Relaxed structures: In0.3125Ga0.6875As/In0.125Ga0.875As0.8125P0.1875 on GaAs(001)

Each layer is strained to the substrate's lattice, and an alloy is one quasirandom cell.

A superlattice of the two layers (As43Ga35In13P5), relaxed in r2SCAN:
96
Lattice="7.9917 0 0 0 7.9917 0 0 0 34.7896" pbc="T T T"
In 0.066 4.038 0.807
Ga 3.927 4.082 0.817
In 0.059 7.935 0.81
In 3.947 7.907 0.784
As 5.903 4.096 2.235
As 5.993 7.893 2.336
As 2.085 4.03 2.43
As 2.011 7.973 2.502
Ga 2.023 2.017 3.845
In 5.973 2.025 3.785
Ga 5.982 5.969 3.777
Ga 2.01 5.985 3.888
As 4.035 5.988 5.247
As 7.953 5.975 5.229
As 0.075 2.007 5.312
As 3.923 2 5.35
Ga 4.007 4.026 6.692
Ga 7.98 4.017 6.684
Ga 4.006 7.957 6.686
Ga 7.977 7.96 6.679
As 1.996 4.092 8.044
As 5.98 0.003 8.131
As 5.994 3.993 8.118
As 2.004 7.891 8.055
Ga 2.008 5.981 9.536
Ga 5.98 5.985 9.545
In 2.012 2.005 9.557
Ga 5.974 2.009 9.556
As 0.01 5.994 10.903
As 7.889 1.99 11.02
As 3.981 5.924 10.973
As 4.091 2.083 11.092
Ga 4.002 4.04 12.527
In 7.986 4.03 12.581
In 0.004 7.949 12.59
In 3.995 7.963 12.581
As 2.116 3.987 14.078
As 5.873 4.109 14.064
As 2.003 0.023 14.231
As 5.991 7.88 14.194
Ga 2.034 5.955 15.527
In 5.958 2.034 15.607
Ga 2.043 2.052 15.595
Ga 5.94 5.957 15.629
As 0.03 5.882 16.906
As 3.941 5.994 17.046
As 0.106 2.114 17.051
As 3.896 1.996 17.168
Ga 3.953 4.035 18.5
Ga 0.049 4.054 18.495
In 0.086 7.942 18.472
Ga 3.898 7.952 18.523
As 5.994 4.11 19.837
As 5.904 7.882 19.873
As 2.005 4.029 19.967
P 2.082 7.966 20.023
Ga 2.021 1.966 21.317
In 5.989 2.003 21.327
Ga 2.057 6.03 21.389
Ga 5.934 5.997 21.386
As 0.004 6.011 22.743
As 0.105 1.982 22.808
As 3.905 1.992 22.831
P 3.991 6.001 22.768
Ga 3.979 4.054 24.121
Ga 0.024 4.012 24.155
Ga 3.944 7.936 24.172
Ga 0.057 7.976 24.199
As 2.019 4.017 25.547
As 5.979 4.002 25.525
As 5.991 7.986 25.539
P 2.006 7.973 25.553
Ga 2.016 1.959 26.893
Ga 5.975 1.998 26.938
Ga 2.008 6.036 26.903
Ga 5.981 5.994 26.948
As 0.013 2.051 28.297
As 0.024 5.944 28.284
As 3.968 6.018 28.34
As 3.981 1.972 28.355
Ga 0.034 4.013 29.733
Ga 3.973 4.004 29.712
Ga 3.944 7.981 29.799
In 0.053 7.978 29.87
As 5.985 4.082 31.082
As 2.019 3.991 31.169
P 2.135 0 31.308
As 5.864 7.895 31.257
Ga 2.061 1.99 32.602
Ga 2.085 5.993 32.596
In 5.956 2.048 32.669
Ga 5.9 5.933 32.668
As 0.025 5.988 33.905
As 0.13 1.988 34.047
P 3.957 5.877 34.055
As 3.885 2.107 34.199
